Relaxed surfaces of NaSb2Co8Al6 (P4/mmm)

Miller indices refer to the conventional cell with roughly a = 4.0 Å, c = 15.1 Å. A slab's termination, or an adsorbate's site, needn't be the most stable one. Unless it was free, the lattice is the bulk crystal's, which may come from another functional.

A (001) slab (24 Al, 32 Co, 4 Na and 8 Sb atoms), relaxed in r2SCAN:
68
Lattice="3.9703 0 0 0 7.9407 0 0 0 45.0268" pbc="T T F"
Na 0 0 8.125
Sb 1.985 2.148 9.069
Sb 1.985 5.793 9.069
Co 1.985 0 10.57
Co 0 2.001 10.647
Co 0 5.939 10.647
Co 1.985 3.97 10.731
Al 0 0 12.008
Al 1.985 1.972 12.097
Al 0 3.97 12.058
Al 1.985 5.969 12.097
Co 1.985 0 13.518
Co 0 1.975 13.525
Co 1.985 3.97 13.531
Co 0 5.965 13.525
Al 0 0 14.952
Al 1.985 1.984 14.951
Al 0 3.97 14.951
Al 1.985 5.957 14.951
Co 1.985 0 16.384
Co 0 1.984 16.38
Co 1.985 3.97 16.378
Co 0 5.957 16.38
Al 1.985 1.985 17.802
Al 1.985 5.956 17.802
Al 0 0 17.869
Al 0 3.97 17.865
Co 1.985 0 19.258
Co 0 1.986 19.254
Co 1.985 3.97 19.251
Co 0 5.955 19.254
Sb 1.985 1.989 20.797
Sb 1.985 5.952 20.797
Na 0 0 22.497
Na 0 3.97 22.53
Sb 1.985 1.981 24.229
Sb 1.985 5.959 24.229
Co 1.985 0 25.776
Co 0 1.985 25.773
Co 1.985 3.97 25.769
Co 0 5.956 25.773
Al 0 0 27.162
Al 1.985 1.985 27.225
Al 0 3.97 27.157
Al 1.985 5.955 27.225
Co 1.985 0 28.649
Co 0 1.987 28.646
Co 1.985 3.97 28.643
Co 0 5.954 28.646
Al 0 0 30.076
Al 1.985 1.986 30.075
Al 0 3.97 30.074
Al 1.985 5.954 30.075
Co 1.985 0 31.496
Co 0 1.995 31.501
Co 1.985 3.97 31.508
Co 0 5.946 31.501
Al 1.985 1.998 32.929
Al 1.985 5.942 32.929
Al 0 0 32.968
Al 0 3.97 33.018
Co 1.985 0 34.297
Co 0 1.97 34.38
Co 0 5.971 34.38
Co 1.985 3.97 34.458
Sb 1.985 1.822 35.956
Sb 1.985 6.118 35.956
Na 0 3.97 36.91

A (101) slab (36 Al, 48 Co, 6 Na and 12 Sb atoms), relaxed in r2SCAN with the first 38 atoms held:
102
Lattice="3.9703 0 0 0 31.2331 0 0 0 27.0001" pbc="T T F"
Co 0 1.626 11.641
Al 0 9.114 11.557
Co 0 17.243 11.641
Al 0 24.73 11.557
Co 1.985 10.457 11.91
Co 1.985 26.074 11.91
Al 1.985 3.033 12.011
Al 1.985 18.65 12.011
Co 0 4.406 12.372
Co 0 20.023 12.372
Al 1.985 5.789 12.736
Na 0 13.598 12.736
Al 1.985 21.406 12.736
Na 0 29.214 12.736
Co 0 7.173 13.099
Co 0 22.789 13.099
Al 1.985 8.546 13.46
Al 1.985 24.162 13.46
Co 1.985 1.121 13.561
Co 1.985 16.738 13.561
Co 0 9.953 13.83
Co 0 25.569 13.83
Al 0 2.465 13.915
Al 0 18.082 13.915
Sb 1.985 11.442 14.222
Sb 1.985 27.059 14.222
Co 1.985 3.902 14.292
Co 1.985 19.518 14.292
Al 0 5.285 14.656
Al 0 20.901 14.656
Co 1.985 6.668 15.019
Co 1.985 22.284 15.019
Sb 1.985 14.744 15.09
Sb 1.985 30.36 15.09
Al 0 8.104 15.397
Al 0 23.721 15.397
Co 0 0.617 15.481
Co 0 16.233 15.481
Sb 1.985 1.587 7.009
Sb 1.985 17.204 7.009
Co 0 2.736 7.896
Co 0 18.353 7.896
Al 1.985 4.159 8.116
Al 1.985 19.775 8.116
Co 0 5.444 8.62
Co 0 21.06 8.62
Al 1.985 6.831 8.831
Na 0 15.224 8.767
Al 1.985 22.448 8.831
Na 0 30.84 8.767
Co 0 8.171 9.309
Co 0 23.787 9.309
Co 1.985 2.117 9.64
Al 1.985 9.51 9.566
Co 1.985 17.733 9.64
Al 1.985 25.127 9.566
Co 0 10.932 9.985
Co 0 26.548 9.985
Al 0 3.518 10.116
Al 0 19.134 10.116
Sb 1.985 12.436 10.17
Sb 1.985 28.052 10.17
Co 1.985 4.928 10.486
Co 1.985 20.545 10.486
Al 0 6.314 10.829
Al 0 21.931 10.829
Sb 1.985 0.14 11.247
Co 1.985 7.67 11.212
Sb 1.985 15.756 11.247
Co 1.985 23.287 11.212
Al 1.985 2.071 15.844
Co 1.985 9.452 15.784
Al 1.985 17.687 15.844
Co 1.985 25.069 15.784
Co 0 3.424 16.181
Co 0 19.04 16.181
Al 1.985 4.765 16.592
Al 1.985 20.382 16.592
Na 0 12.526 16.677
Na 0 28.143 16.677
Co 0 6.144 16.896
Co 0 21.76 16.896
Al 1.985 7.477 17.251
Al 1.985 23.093 17.251
Co 1.985 0.227 17.365
Co 1.985 15.844 17.365
Al 0 1.548 17.765
Co 0 8.874 17.756
Al 0 17.164 17.765
Co 0 24.49 17.756
Co 1.985 2.891 18.136
Sb 1.985 10.487 18.124
Co 1.985 18.507 18.136
Sb 1.985 26.104 18.124
Al 0 4.254 18.553
Al 0 19.871 18.553
Co 1.985 5.634 18.831
Co 1.985 21.251 18.831
Al 0 6.925 19.258
Al 0 22.541 19.258
Co 1.985 8.32 19.462
Co 1.985 23.937 19.462

A (201) slab (36 Al, 48 Co, 6 Na and 12 Sb atoms, net moment 0.9 μB), relaxed in r2SCAN with the first 36 atoms held:
102
Lattice="3.9703 0 0 0 30.4666 0 0 0 26.407" pbc="T T F"
Na 0 14.457 11.124
Sb 1.985 0.916 11.346
Co 0 2.443 11.547
Co 1.985 17.676 11.547
Al 1.985 3.885 11.737
Al 0 19.054 11.728
Co 0 5.293 11.922
Co 1.985 20.527 11.922
Al 1.985 6.711 12.108
Al 0 21.944 12.108
Co 0 8.129 12.295
Co 1.985 23.362 12.295
Al 1.985 9.537 12.48
Al 0 24.835 12.488
Co 0 10.979 12.669
Co 1.985 26.213 12.669
Sb 1.985 12.506 12.87
Na 0 29.432 13.092
Sb 1.985 15.891 13.315
Co 1.985 2.184 13.515
Co 0 17.418 13.515
Al 0 3.562 13.696
Al 1.985 18.86 13.705
Co 1.985 5.035 13.89
Co 0 20.268 13.89
Al 0 6.452 14.076
Al 1.985 21.686 14.076
Co 1.985 7.87 14.263
Co 0 23.104 14.263
Al 1.985 24.511 14.448
Al 0 9.343 14.456
Co 1.985 10.721 14.637
Co 0 25.954 14.637
Sb 1.985 27.481 14.838
Na 0 13.94 15.061
Sb 1.985 0.399 15.283
Sb 1.985 1.674 7.076
Co 0 3.078 7.594
Co 1.985 18.315 7.722
Al 1.985 4.528 7.755
Al 0 19.712 7.752
Co 0 5.861 8.046
Co 1.985 21.041 8.019
Al 1.985 7.276 8.11
Al 0 22.443 8.103
Co 0 8.67 8.419
Co 1.985 23.828 8.375
Al 0 25.167 8.422
Al 1.985 10.028 8.47
Sb 1.985 12.91 8.642
Co 0 11.441 8.82
Co 1.985 26.522 8.77
Na 0 30.436 8.982
Sb 1.985 16.362 9.361
Co 1.985 2.677 9.505
Co 0 17.986 9.512
Al 0 4.125 9.77
Al 1.985 19.42 9.818
Co 1.985 5.574 9.988
Co 0 20.793 9.996
Al 0 6.984 10.145
Al 1.985 22.192 10.127
Co 1.985 8.384 10.356
Co 0 23.582 10.352
Al 1.985 24.945 10.538
Co 0 26.404 10.545
Al 0 9.816 10.557
Co 1.985 11.27 10.662
Sb 1.985 28.008 10.847
Co 1.985 17.128 15.537
Co 0 1.991 15.617
Al 1.985 3.451 15.645
Al 0 18.595 15.618
Co 0 4.81 15.833
Co 1.985 20.015 15.827
Al 0 21.415 16.039
Al 1.985 6.203 16.067
Co 0 7.597 16.195
Co 1.985 22.822 16.199
Al 1.985 8.973 16.391
Al 0 24.275 16.415
Co 0 10.443 16.626
Co 1.985 25.721 16.679
Sb 1.985 11.984 16.819
Na 0 28.42 17.195
Co 0 16.945 17.297
Co 1.985 1.849 17.391
Sb 1.985 15.48 17.619
Al 0 3.207 17.749
Al 1.985 18.373 17.709
Co 1.985 4.55 17.814
Co 0 19.732 17.765
Al 0 5.938 18.076
Al 1.985 21.121 18.077
Co 0 22.538 18.14
Co 1.985 7.352 18.208
Al 0 8.729 18.383
Al 1.985 23.875 18.428
Co 1.985 10.102 18.495
Co 0 25.32 18.594
Na 0 13.261 18.873
Sb 1.985 26.723 19.11

A (203) slab (36 Al, 48 Co, 6 Na and 12 Sb atoms, net moment 0.7 μB), relaxed in r2SCAN with the first 60 atoms held:
102
Lattice="3.9703 0 0 0 32.4703 0 0 0 29.6239" pbc="T T F"
Co 0 0.836 11.669
Sb 1.985 11.735 11.698
Co 1.985 17.071 11.669
Co 1.985 6.899 11.926
Co 0 23.134 11.926
Al 1.985 2.189 12.202
Al 0 18.364 12.178
Na 0 29.557 12.324
Al 1.985 24.455 12.446
Al 0 8.281 12.47
Co 0 3.51 12.723
Co 1.985 19.745 12.723
Co 1.985 9.574 12.98
Sb 1.985 14.91 12.95
Co 0 25.809 12.98
Al 1.985 4.841 13.248
Al 0 21.076 13.248
Co 1.985 0.108 13.515
Co 0 16.343 13.515
Sb 1.985 27.242 13.545
Co 0 6.171 13.772
Co 1.985 22.406 13.772
Al 0 1.4 14.025
Al 1.985 17.696 14.049
Na 0 12.594 14.171
Al 1.985 7.492 14.293
Al 0 23.788 14.317
Co 1.985 2.782 14.57
Co 0 19.017 14.57
Co 0 8.845 14.827
Co 1.985 25.08 14.827
Sb 1.985 30.417 14.797
Al 0 4.112 15.094
Al 1.985 20.348 15.094
Sb 1.985 10.278 15.392
Co 1.985 15.615 15.362
Co 0 31.85 15.362
Co 1.985 5.443 15.619
Co 0 21.678 15.619
Al 1.985 0.733 15.896
Al 0 16.907 15.872
Na 0 28.101 16.018
Al 1.985 22.999 16.14
Al 0 6.825 16.164
Co 0 2.054 16.417
Co 1.985 18.289 16.417
Sb 1.985 13.454 16.644
Co 1.985 8.117 16.674
Co 0 24.352 16.674
Al 1.985 3.384 16.941
Al 0 19.619 16.941
Co 0 14.886 17.209
Sb 1.985 25.785 17.239
Co 1.985 31.122 17.209
Co 0 4.715 17.466
Co 1.985 20.95 17.466
Al 1.985 16.24 17.743
Al 0 32.414 17.719
Na 0 11.138 17.865
Al 1.985 6.036 17.987
Sb 1.985 1.445 7.009
Co 0 2.452 8.061
Al 1.985 3.812 8.477
Na 0 31.994 8.65
Sb 1.985 16.779 8.959
Co 0 5.008 9.125
Al 1.985 6.357 9.488
Co 1.985 1.578 9.729
Co 0 17.84 9.915
Co 0 7.637 10.12
Al 1.985 19.233 10.301
Al 0 2.908 10.377
Al 1.985 8.941 10.543
Na 0 14.639 10.452
Co 1.985 4.26 10.916
Co 0 20.479 10.936
Sb 1.985 31.837 11.096
Co 0 10.3 11.157
Al 1.985 21.84 11.33
Al 0 5.597 11.414
Al 0 22.324 18.027
Co 0 17.572 18.229
Co 1.985 1.297 18.263
Co 0 7.34 18.605
Co 1.985 23.626 18.557
Al 0 2.619 18.839
Al 1.985 18.857 18.797
Co 1.985 14.246 19.042
Sb 1.985 8.903 19.126
Co 1.985 3.973 19.29
Co 0 20.195 19.273
Al 0 15.524 19.587
Al 1.985 21.471 19.782
Al 0 5.222 19.882
Co 1.985 16.811 20.111
Co 1.985 6.605 20.266
Co 0 22.817 20.448
Al 0 18.114 20.679
Sb 1.985 24.321 20.983
Co 1.985 19.452 21.134
Al 0 20.675 21.725
Co 1.985 22.017 22.093

A (102) slab (36 Al, 48 Co, 6 Na and 12 Sb atoms), relaxed in r2SCAN with the first 46 atoms held:
102
Lattice="3.9703 0 0 0 34.1272 0 0 0 26.9351" pbc="T T F"
Co 1.985 9.798 11.159
Co 1.985 26.861 11.159
Sb 1.985 14.629 11.456
Sb 1.985 31.693 11.456
Co 0 6.342 11.585
Co 0 23.406 11.585
Al 0 11.112 11.85
Al 0 28.176 11.85
Co 1.985 2.874 12.004
Co 1.985 19.938 12.004
Al 1.985 7.608 12.25
Al 1.985 24.672 12.25
Co 1.985 12.342 12.497
Co 1.985 29.406 12.497
Al 0 4.104 12.651
Al 0 21.167 12.651
Co 0 8.874 12.916
Co 0 25.937 12.916
Sb 1.985 0.587 13.045
Sb 1.985 17.65 13.045
Co 1.985 5.418 13.342
Co 1.985 22.482 13.342
Al 1.985 10.131 13.577
Al 1.985 27.194 13.577
Co 0 1.95 13.761
Co 0 19.014 13.761
Al 0 6.684 14.008
Na 0 15.216 14.008
Al 0 23.748 14.008
Na 0 32.28 14.008
Co 0 11.418 14.254
Co 0 28.482 14.254
Al 1.985 3.238 14.438
Al 1.985 20.301 14.438
Co 1.985 7.95 14.673
Co 1.985 25.014 14.673
Sb 1.985 12.782 14.97
Sb 1.985 29.845 14.97
Co 0 4.494 15.099
Co 0 21.558 15.099
Al 0 9.265 15.364
Al 0 26.328 15.364
Co 1.985 1.026 15.519
Co 1.985 18.09 15.519
Al 1.985 5.76 15.765
Al 1.985 22.824 15.765
Al 1.985 7.033 7.469
Al 1.985 24.097 7.469
Co 0 8.249 8.109
Co 0 25.312 8.109
Co 1.985 4.799 8.602
Co 1.985 21.863 8.602
Al 1.985 9.528 8.688
Al 1.985 26.592 8.688
Al 0 6.043 9.134
Al 0 23.107 9.134
Co 0 10.736 9.435
Co 0 27.8 9.435
Sb 1.985 2.453 9.46
Sb 1.985 19.517 9.46
Co 1.985 7.288 9.867
Co 1.985 24.351 9.867
Al 1.985 11.983 10.016
Al 1.985 29.047 10.016
Co 0 3.835 10.199
Co 0 20.899 10.199
Na 0 0.162 10.513
Al 0 8.56 10.492
Na 0 17.226 10.513
Al 0 25.623 10.492
Co 0 13.265 10.758
Co 0 30.329 10.758
Al 1.985 5.103 10.96
Al 1.985 22.167 10.96
Co 1.985 10.495 16.064
Co 0 17.041 16.073
Co 1.985 27.559 16.064
Co 0 34.105 16.073
Al 0 2.345 16.257
Al 0 19.409 16.257
Co 0 7.012 16.389
Co 0 24.076 16.389
Co 1.985 3.603 16.844
Sb 1.985 15.7 16.785
Co 1.985 20.667 16.844
Sb 1.985 32.764 16.785
Al 1.985 8.233 17.029
Al 1.985 25.296 17.029
Na 0 13.109 17.515
Na 0 30.173 17.515
Al 0 4.798 17.58
Al 0 21.862 17.58
Co 0 9.491 17.834
Co 0 26.555 17.834
Co 1.985 6.074 18.149
Co 1.985 23.137 18.149
Sb 1.985 10.895 18.608
Sb 1.985 27.959 18.608
Al 0 7.217 18.873
Al 0 24.281 18.873
Co 1.985 8.485 19.393
Co 1.985 25.549 19.393

A (203) slab (36 Al, 48 Co, 6 Na and 12 Sb atoms, net moment 2.2 μB), relaxed in r2SCAN with the first 51 atoms held:
102
Lattice="3.9703 0 0 0 32.4703 0 0 0 28.5252" pbc="T T F"
Co 1.985 5.695 11.624
Co 0 21.93 11.624
Sb 1.985 0.86 11.852
Co 0 11.758 11.881
Co 1.985 27.993 11.881
Al 0 7.025 12.149
Al 1.985 23.26 12.149
Co 0 2.292 12.417
Sb 1.985 13.191 12.446
Co 1.985 18.528 12.417
Co 1.985 8.356 12.674
Co 0 24.591 12.674
Al 0 19.82 12.926
Al 1.985 3.646 12.95
Na 0 31.014 13.072
Al 0 9.737 13.218
Al 1.985 25.912 13.194
Co 0 4.967 13.471
Co 1.985 21.202 13.471
Co 1.985 11.03 13.728
Sb 1.985 16.366 13.698
Co 0 27.265 13.728
Al 1.985 6.297 13.996
Al 0 22.532 13.996
Co 1.985 1.564 14.263
Co 0 17.799 14.263
Sb 1.985 28.698 14.293
Co 0 7.628 14.52
Co 1.985 23.863 14.52
Al 0 2.857 14.773
Al 1.985 19.153 14.797
Na 0 14.051 14.919
Al 1.985 8.948 15.041
Al 0 25.244 15.065
Co 1.985 4.238 15.318
Co 0 20.474 15.318
Sb 1.985 31.873 15.545
Co 0 10.302 15.575
Co 1.985 26.537 15.575
Al 0 5.569 15.843
Al 1.985 21.804 15.843
Co 0 0.836 16.11
Sb 1.985 11.735 16.14
Co 1.985 17.071 16.11
Co 1.985 6.899 16.367
Co 0 23.134 16.367
Al 1.985 2.189 16.644
Al 0 18.364 16.62
Na 0 29.557 16.766
Al 0 8.281 16.912
Al 1.985 24.455 16.888
Al 1.985 22.155 7.46
Sb 1.985 2.619 7.878
Co 0 23.43 7.968
Al 1.985 24.764 8.406
Co 0 3.853 8.721
Co 1.985 20.055 8.828
Co 0 26.033 9.023
Al 1.985 5.216 9.222
Al 0 21.349 9.223
Na 0 0.511 9.344
Al 1.985 27.333 9.455
Co 0 6.447 9.828
Co 1.985 22.668 9.817
Sb 1.985 17.817 9.94
Co 0 28.684 10.036
Al 1.985 7.799 10.241
Al 0 23.997 10.303
Sb 1.985 30.162 10.392
Co 1.985 3.005 10.483
Co 0 19.273 10.522
Co 0 9.081 10.859
Co 1.985 25.292 10.852
Al 0 4.344 11.091
Al 1.985 20.623 11.139
Na 0 15.642 11.217
Al 1.985 10.389 11.293
Al 0 26.666 11.376
Co 0 16.035 16.788
Co 0 3.523 17.13
Co 1.985 19.752 17.143
Co 1.985 9.575 17.473
Co 0 25.755 17.506
Sb 1.985 14.784 17.619
Al 1.985 4.809 17.696
Al 0 21.045 17.747
Co 1.985 0.195 17.945
Sb 1.985 27.315 18.027
Co 0 6.15 18.172
Co 1.985 22.388 18.184
Al 0 1.475 18.486
Na 0 12.321 18.642
Al 1.985 7.427 18.678
Al 0 23.638 18.785
Co 1.985 2.764 19.013
Co 1.985 25.015 19.166
Co 0 8.766 19.344
Al 0 4.065 19.577
Co 1.985 5.402 20.029
Sb 1.985 10.247 19.958
Al 0 6.615 20.618
Co 1.985 7.936 21.001

A (201) slab (36 Al, 48 Co, 6 Na and 12 Sb atoms, net moment 0.6 μB), relaxed in r2SCAN with the first 42 atoms held:
102
Lattice="3.9703 0 0 0 30.4666 0 0 0 27.9521" pbc="T T F"
Al 1.985 3.885 11.737
Al 0 19.054 11.728
Co 0 5.293 11.922
Co 1.985 20.527 11.922
Al 1.985 6.711 12.108
Al 0 21.944 12.108
Co 0 8.129 12.295
Co 1.985 23.362 12.295
Al 1.985 9.537 12.48
Al 0 24.835 12.488
Co 0 10.979 12.669
Co 1.985 26.213 12.669
Sb 1.985 12.506 12.87
Na 0 29.432 13.092
Sb 1.985 15.891 13.315
Co 1.985 2.184 13.515
Co 0 17.418 13.515
Al 0 3.562 13.696
Al 1.985 18.86 13.705
Co 1.985 5.035 13.89
Co 0 20.268 13.89
Al 0 6.452 14.076
Al 1.985 21.686 14.076
Co 1.985 7.87 14.263
Co 0 23.104 14.263
Al 1.985 24.511 14.448
Al 0 9.343 14.456
Co 1.985 10.721 14.637
Co 0 25.954 14.637
Sb 1.985 27.481 14.838
Na 0 13.94 15.061
Sb 1.985 0.399 15.283
Co 0 1.926 15.484
Co 1.985 17.159 15.484
Al 1.985 3.368 15.673
Al 0 18.537 15.665
Co 0 4.776 15.858
Co 1.985 20.009 15.858
Al 1.985 6.194 16.045
Al 0 21.427 16.045
Co 0 7.612 16.231
Co 1.985 22.845 16.231
Sb 1.985 1.674 7.068
Co 0 3.072 7.592
Al 1.985 4.516 7.757
Co 0 5.847 8.045
Al 1.985 7.254 8.11
Co 0 8.634 8.405
Al 1.985 10.002 8.493
Co 0 11.45 8.728
Sb 1.985 12.961 8.667
Na 0 30.441 9.002
Sb 1.985 16.531 9.126
Co 1.985 2.668 9.504
Co 0 17.976 9.569
Al 1.985 19.437 9.721
Al 0 4.121 9.772
Co 1.985 5.569 9.989
Co 0 20.791 9.993
Al 0 6.98 10.145
Al 1.985 22.213 10.074
Co 1.985 8.377 10.359
Co 0 23.61 10.362
Al 0 9.835 10.526
Al 1.985 24.982 10.455
Co 1.985 11.28 10.662
Co 0 26.439 10.693
Sb 1.985 27.957 10.697
Na 0 14.495 10.873
Sb 1.985 0.917 11.355
Co 0 2.446 11.548
Co 1.985 17.636 11.49
Al 1.985 8.967 16.404
Al 0 24.336 16.432
Co 0 10.437 16.639
Co 1.985 25.711 16.633
Sb 1.985 11.957 16.849
Na 0 28.904 17.149
Sb 1.985 15.407 17.315
Co 1.985 1.746 17.419
Co 0 16.935 17.495
Al 0 3.118 17.648
Al 1.985 18.411 17.641
Co 1.985 4.508 17.834
Co 0 19.787 17.801
Al 1.985 21.171 18.033
Al 0 5.914 18.067
Co 1.985 7.328 18.216
Co 0 22.577 18.156
Al 1.985 23.946 18.338
Al 0 8.711 18.409
Co 1.985 10.087 18.525
Co 0 25.396 18.66
Sb 1.985 27.042 18.811
Na 0 13.429 18.888
Co 1.985 16.797 19.409
Al 0 18.152 19.637
Co 1.985 19.526 19.815
Al 0 20.928 20.043
Co 1.985 22.328 20.142
Al 0 23.66 20.4
Co 1.985 25.068 20.42

A (100) slab (36 Al, 48 Co, 6 Na and 12 Sb atoms), relaxed in r2SCAN with the first 34 atoms held:
102
Lattice="3.9703 0 0 0 30.2068 0 0 0 24.7458" pbc="T T F"
Sb 1.985 1.707 11.38
Co 0 3.247 11.38
Al 1.985 4.702 11.38
Co 0 6.122 11.38
Al 1.985 7.552 11.38
Co 0 8.982 11.38
Al 1.985 10.402 11.38
Co 0 11.856 11.38
Sb 1.985 13.397 11.38
Sb 1.985 16.81 11.38
Co 0 18.35 11.38
Al 1.985 19.805 11.38
Co 0 21.225 11.38
Al 1.985 22.655 11.38
Co 0 24.085 11.38
Al 1.985 25.505 11.38
Co 0 26.96 11.38
Sb 1.985 28.5 11.38
Na 0 0 13.365
Co 1.985 3.247 13.365
Al 0 4.636 13.365
Co 1.985 6.122 13.365
Al 0 7.552 13.365
Co 1.985 8.982 13.365
Al 0 10.467 13.365
Co 1.985 11.856 13.365
Na 0 15.103 13.365
Co 1.985 18.35 13.365
Al 0 19.74 13.365
Co 1.985 21.225 13.365
Al 0 22.655 13.365
Co 1.985 24.085 13.365
Al 0 25.57 13.365
Co 1.985 26.96 13.365
Sb 1.985 1.808 7.149
Sb 1.985 13.296 7.149
Sb 1.985 16.911 7.149
Sb 1.985 28.399 7.149
Co 0 3.301 7.404
Al 1.985 4.77 7.367
Al 1.985 7.552 7.353
Al 1.985 10.334 7.367
Co 0 11.802 7.404
Co 0 18.404 7.404
Al 1.985 19.873 7.367
Al 1.985 22.655 7.353
Al 1.985 25.437 7.367
Co 0 26.906 7.404
Co 0 6.139 7.454
Co 0 8.965 7.454
Co 0 21.242 7.454
Co 0 24.068 7.454
Na 0 0 9.129
Na 0 15.103 9.129
Co 1.985 3.211 9.348
Co 1.985 11.892 9.348
Co 1.985 18.315 9.348
Co 1.985 26.996 9.348
Al 0 4.666 9.403
Co 1.985 6.133 9.428
Al 0 7.552 9.394
Co 1.985 8.97 9.428
Al 0 10.438 9.403
Al 0 19.769 9.403
Co 1.985 21.237 9.428
Al 0 22.655 9.394
Co 1.985 24.073 9.428
Al 0 25.541 9.403
Al 1.985 4.759 15.339
Co 0 6.142 15.317
Co 0 8.961 15.317
Al 1.985 10.344 15.339
Al 1.985 19.862 15.339
Co 0 21.246 15.317
Co 0 24.064 15.317
Al 1.985 25.448 15.339
Sb 1.985 1.732 15.394
Co 0 3.267 15.377
Al 1.985 7.552 15.379
Co 0 11.836 15.377
Sb 1.985 13.371 15.394
Sb 1.985 16.836 15.394
Co 0 18.371 15.377
Al 1.985 22.655 15.379
Co 0 26.94 15.377
Sb 1.985 28.474 15.394
Na 0 0 17.227
Na 0 15.103 17.227
Co 1.985 3.371 17.292
Al 0 4.747 17.343
Al 0 10.356 17.343
Co 1.985 11.732 17.292
Co 1.985 18.475 17.292
Al 0 19.85 17.343
Al 0 25.46 17.343
Co 1.985 26.836 17.292
Co 1.985 6.133 17.354
Al 0 7.552 17.389
Co 1.985 8.97 17.354
Co 1.985 21.237 17.354
Al 0 22.655 17.389
Co 1.985 24.073 17.354

A (100) slab (36 Al, 48 Co, 6 Na and 12 Sb atoms), relaxed in r2SCAN with the first 50 atoms held:
102
Lattice="3.9703 0 0 0 30.2068 0 0 0 26.731" pbc="T T F"
Na 0 0 11.38
Co 1.985 3.247 11.38
Al 0 4.636 11.38
Co 1.985 6.122 11.38
Al 0 7.552 11.38
Co 1.985 8.982 11.38
Al 0 10.467 11.38
Co 1.985 11.856 11.38
Na 0 15.103 11.38
Co 1.985 18.35 11.38
Al 0 19.74 11.38
Co 1.985 21.225 11.38
Al 0 22.655 11.38
Co 1.985 24.085 11.38
Al 0 25.57 11.38
Co 1.985 26.96 11.38
Sb 1.985 1.707 13.365
Co 0 3.247 13.365
Al 1.985 4.702 13.365
Co 0 6.122 13.365
Al 1.985 7.552 13.365
Co 0 8.982 13.365
Al 1.985 10.402 13.365
Co 0 11.856 13.365
Sb 1.985 13.397 13.365
Sb 1.985 16.81 13.365
Co 0 18.35 13.365
Al 1.985 19.805 13.365
Co 0 21.225 13.365
Al 1.985 22.655 13.365
Co 0 24.085 13.365
Al 1.985 25.505 13.365
Co 0 26.96 13.365
Sb 1.985 28.5 13.365
Na 0 0 15.351
Co 1.985 3.247 15.351
Al 0 4.636 15.351
Co 1.985 6.122 15.351
Al 0 7.552 15.351
Co 1.985 8.982 15.351
Al 0 10.467 15.351
Co 1.985 11.856 15.351
Na 0 15.103 15.351
Co 1.985 18.35 15.351
Al 0 19.74 15.351
Co 1.985 21.225 15.351
Al 0 22.655 15.351
Co 1.985 24.085 15.351
Al 0 25.57 15.351
Co 1.985 26.96 15.351
Na 0 0 7.62
Sb 1.985 1.795 9.244
Sb 1.985 13.353 9.249
Sb 1.985 16.854 9.248
Sb 1.985 28.412 9.244
Al 1.985 4.77 9.346
Al 1.985 7.561 9.332
Al 1.985 10.37 9.349
Al 1.985 19.837 9.349
Al 1.985 22.645 9.332
Al 1.985 25.437 9.346
Co 0 3.307 9.374
Co 0 6.137 9.429
Co 0 8.983 9.431
Co 0 11.842 9.412
Co 0 18.364 9.413
Co 0 21.224 9.431
Co 0 24.069 9.429
Co 0 26.9 9.374
Al 1.985 4.759 17.296
Co 0 6.133 17.301
Co 0 8.955 17.303
Al 1.985 10.341 17.323
Al 1.985 19.866 17.324
Co 0 21.251 17.302
Co 0 24.074 17.301
Al 1.985 25.448 17.296
Sb 1.985 1.701 17.37
Co 0 3.288 17.41
Al 1.985 7.551 17.354
Co 0 11.829 17.369
Sb 1.985 13.364 17.387
Sb 1.985 16.843 17.387
Co 0 18.377 17.369
Al 1.985 22.656 17.354
Co 0 26.918 17.41
Sb 1.985 28.506 17.37
Na 0 15.102 19.211
Co 1.985 3.407 19.256
Co 1.985 6.129 19.303
Co 1.985 8.958 19.334
Al 0 10.343 19.332
Co 1.985 11.718 19.284
Co 1.985 18.488 19.285
Al 0 19.864 19.332
Co 1.985 21.249 19.334
Co 1.985 24.077 19.303
Co 1.985 26.8 19.256
Al 0 4.779 19.391
Al 0 7.539 19.378
Al 0 22.668 19.378
Al 0 25.428 19.391
